Relaxed structures from a DFT study of the reaction CH3S* → CH3* + S* at a full inhibitor layer of methanethiol (bound by MeSH → CH3S* + ½ H2; 8.1 per nm²) on bare W(110)

They can include metastable forms and reference structures, such as a clean host or a free molecule. Learned potentials proposed many of the starting structures, and made any amorphous part.

A slab (C12H36S12W84), relaxed in r2SCAN+rVV10 with the first 42 atoms held:
144
Lattice="12.9382 0 0 -5.9863 11.47 0 0 0 27.5" pbc="T T F"
W 3.862 0.273 6
W 11.586 0.819 6
W 6.373 1.365 6
W 1.159 1.912 6
W 8.883 2.458 6
W 3.669 3.004 6
W -1.545 3.55 6
W 6.179 4.096 6
W 0.965 4.643 6
W 8.69 5.189 6
W 3.476 5.735 6
W -1.738 6.281 6
W 5.986 6.827 6
W 0.772 7.374 6
W 8.497 7.92 6
W 3.283 8.466 6
W -1.931 9.012 6
W 5.793 9.558 6
W 0.579 10.104 6
W -4.635 10.651 6
W 3.09 11.197 6
W 0 0 8.235
W 7.724 0.546 8.235
W 2.51 1.092 8.235
W 10.235 1.639 8.235
W 5.021 2.185 8.235
W -0.193 2.731 8.235
W 7.531 3.277 8.235
W 2.317 3.823 8.235
W 10.042 4.37 8.235
W 4.828 4.916 8.235
W -0.386 5.462 8.235
W 7.338 6.008 8.235
W 2.124 6.554 8.235
W -3.09 7.101 8.235
W 4.635 7.647 8.235
W -0.579 8.193 8.235
W 7.145 8.739 8.235
W 1.931 9.285 8.235
W -3.283 9.832 8.235
W 4.441 10.378 8.235
W -0.772 10.924 8.235
W 11.606 0.816 10.447
W 8.896 2.462 10.408
W 3.441 5.755 10.406
W 8.47 7.905 10.444
W 5.792 9.576 10.442
W -4.603 10.636 10.434
W 3.885 0.294 10.518
W 6.382 1.387 10.503
W 1.168 1.91 10.482
W 3.668 3.014 10.505
W -1.52 3.55 10.471
W 6.175 4.085 10.498
W 0.94 4.645 10.461
W 8.679 5.181 10.487
W -1.746 6.293 10.459
W 5.975 6.822 10.498
W 0.749 7.402 10.473
W 3.284 8.496 10.485
W -1.934 8.993 10.452
W 0.572 10.093 10.496
W 3.097 11.184 10.479
W 10.217 1.637 12.547
W 7.736 0.579 12.636
W 2.317 3.769 12.605
W 2.138 6.53 12.58
W -3.088 7.077 12.617
W 4.653 7.762 12.611
W -3.29 9.777 12.634
W -0.789 10.86 12.616
W -5.943 11.426 12.572
W 7.79 3.258 12.719
W 10.112 4.389 12.663
W 4.653 5.084 12.662
W -0.326 5.401 12.681
W 7.295 6.012 12.721
W 7.154 8.739 12.66
W 2.533 1.003 12.765
W -0.21 2.708 12.754
W -0.59 8.138 12.772
W 1.956 9.303 12.812
W 4.472 10.443 12.773
W 5.132 2.278 12.893
S 6.178 4.155 14.212
S 11.655 0.887 14.311
S 6.116 0.699 14.43
S 3.648 6.377 14.421
S 3.224 2.565 14.457
S -1.815 6.89 14.629
S 0.36 4.186 14.697
S 7.588 7.578 14.717
S 0.427 9.097 14.742
S 9.278 3.389 14.77
S 3.515 9.566 14.809
S -3.113 10.892 14.759
H -5.428 10.402 15.337
H 8.881 0.357 15.55
H 0.968 6.858 15.551
H 8.256 5.431 15.706
H 5.345 7.918 15.693
C -4.523 10.625 15.901
C 6.107 3.852 16.01
C 8.979 4.696 16.049
C 0.928 7.853 15.99
C 2.923 10.834 16
H -1.579 3.626 16.107
C 6.336 7.687 16.07
C -2.249 7.899 16.139
H -1.862 8.913 16.059
C 5.843 0.59 16.25
C 11.668 0.91 16.162
H 1.622 2.342 16.182
C 2.71 2.338 16.206
H 6.844 3.082 16.214
H 5.106 3.499 16.231
H 9.922 5.205 16.217
C 3.506 6.019 16.232
H -3.337 7.901 16.177
C -0.643 4.156 16.25
H 1.91 8.154 16.346
H 1.924 10.531 16.305
H 2.584 5.451 16.356
H 1.332 0.041 16.518
H 5.029 1.255 16.508
H -0.37 1.429 16.478
H 10.775 1.439 16.486
H -0.827 5.191 16.535
H -4.263 9.78 16.538
H -0.4 11.024 16.466
H 5.691 11.348 16.504
H 3.082 1.383 16.568
H 6.343 4.759 16.557
H 4.369 5.45 16.552
H 6.336 6.765 16.654
H 6.679 8.5 16.714
H 6.76 0.884 16.757
H 3.071 3.173 16.806
H 3.462 6.962 16.771
H 0.215 7.892 16.812
H 3.586 10.81 16.865
H -0.038 3.669 17.017
H 8.656 4.207 16.969
H -1.84 7.382 17.008

A slab (C12H36S12W84), relaxed in r2SCAN+rVV10 with the first 42 atoms held:
144
Lattice="12.9382 0 0 -5.9863 11.47 0 0 0 27.5" pbc="T T F"
W 3.862 0.273 6
W 11.586 0.819 6
W 6.373 1.365 6
W 1.159 1.912 6
W 8.883 2.458 6
W 3.669 3.004 6
W -1.545 3.55 6
W 6.179 4.096 6
W 0.965 4.643 6
W 8.69 5.189 6
W 3.476 5.735 6
W -1.738 6.281 6
W 5.986 6.827 6
W 0.772 7.374 6
W 8.497 7.92 6
W 3.283 8.466 6
W -1.931 9.012 6
W 5.793 9.558 6
W 0.579 10.104 6
W -4.635 10.651 6
W 3.09 11.197 6
W 0 0 8.235
W 7.724 0.546 8.235
W 2.51 1.092 8.235
W 10.235 1.639 8.235
W 5.021 2.185 8.235
W -0.193 2.731 8.235
W 7.531 3.277 8.235
W 2.317 3.823 8.235
W 10.042 4.37 8.235
W 4.828 4.916 8.235
W -0.386 5.462 8.235
W 7.338 6.008 8.235
W 2.124 6.554 8.235
W -3.09 7.101 8.235
W 4.635 7.647 8.235
W -0.579 8.193 8.235
W 7.145 8.739 8.235
W 1.931 9.285 8.235
W -3.283 9.832 8.235
W 4.441 10.378 8.235
W -0.772 10.924 8.235
W 11.605 0.815 10.447
W 8.896 2.462 10.408
W 3.441 5.754 10.406
W 8.47 7.906 10.442
W 5.792 9.576 10.442
W -4.602 10.636 10.433
W 3.885 0.294 10.518
W 6.382 1.387 10.503
W 1.168 1.91 10.482
W 3.668 3.014 10.506
W -1.52 3.55 10.472
W 6.175 4.086 10.498
W 0.94 4.646 10.462
W 8.679 5.18 10.488
W -1.745 6.292 10.459
W 5.976 6.822 10.499
W 0.749 7.402 10.473
W 3.284 8.495 10.485
W -1.933 8.993 10.451
W 0.572 10.093 10.495
W 3.097 11.183 10.479
W 10.216 1.637 12.547
W 7.736 0.578 12.636
W 2.318 3.77 12.604
W 2.14 6.53 12.582
W -3.089 7.079 12.612
W 4.653 7.761 12.611
W -3.29 9.778 12.634
W -0.79 10.86 12.615
W -5.942 11.425 12.571
W 7.79 3.257 12.72
W 10.112 4.39 12.664
W 4.654 5.084 12.664
W -0.325 5.402 12.684
W 7.297 6.012 12.722
W 7.155 8.739 12.66
W 2.534 1.003 12.765
W -0.21 2.707 12.753
W -0.589 8.138 12.77
W 1.956 9.303 12.812
W 4.471 10.444 12.773
W 5.132 2.277 12.892
S 6.179 4.154 14.214
S 11.655 0.883 14.31
S 6.116 0.699 14.43
S 3.649 6.377 14.424
S 3.223 2.564 14.458
S -1.812 6.878 14.618
S 0.363 4.184 14.7
S 7.587 7.577 14.717
S 0.426 9.098 14.742
S 9.277 3.386 14.771
S 3.514 9.568 14.808
S -3.113 10.89 14.761
H -5.431 10.409 15.34
H 8.88 0.357 15.555
H 0.932 6.854 15.567
H 8.257 5.427 15.712
H 5.357 7.976 15.699
C -4.519 10.611 15.903
C 6.108 3.844 16.011
C 0.931 7.857 15.992
H -1.887 8.903 16.044
C 2.922 10.832 16.003
H -1.577 3.614 16.101
C 8.978 4.691 16.053
C 6.334 7.68 16.071
C -2.238 7.877 16.137
C 5.841 0.585 16.249
C 11.671 0.899 16.162
H 1.613 2.309 16.171
C 2.7 2.333 16.203
H 6.846 3.073 16.211
H 5.107 3.487 16.23
C -0.643 4.146 16.25
H 9.922 5.197 16.225
C 3.503 6.013 16.235
H -3.324 7.843 16.2
H 1.932 8.135 16.312
H 1.923 10.528 16.307
H 2.564 5.473 16.36
H 1.348 0.013 16.543
H 5.034 1.258 16.51
H -0.364 1.411 16.478
H 10.781 1.433 16.49
H -0.832 5.179 16.539
H 4.348 5.413 16.548
H -4.264 9.747 16.517
H -0.413 11.021 16.462
H 5.687 11.336 16.499
H 3.091 1.389 16.573
H 6.343 4.747 16.563
H 6.282 6.734 16.609
H 6.761 0.869 16.757
H 3.035 3.179 16.801
H 3.493 6.953 16.781
H 0.246 7.928 16.835
H 6.711 8.445 16.754
H 3.585 10.806 16.867
H -0.04 3.657 17.017
H 8.654 4.2 16.971
H -1.791 7.378 16.997
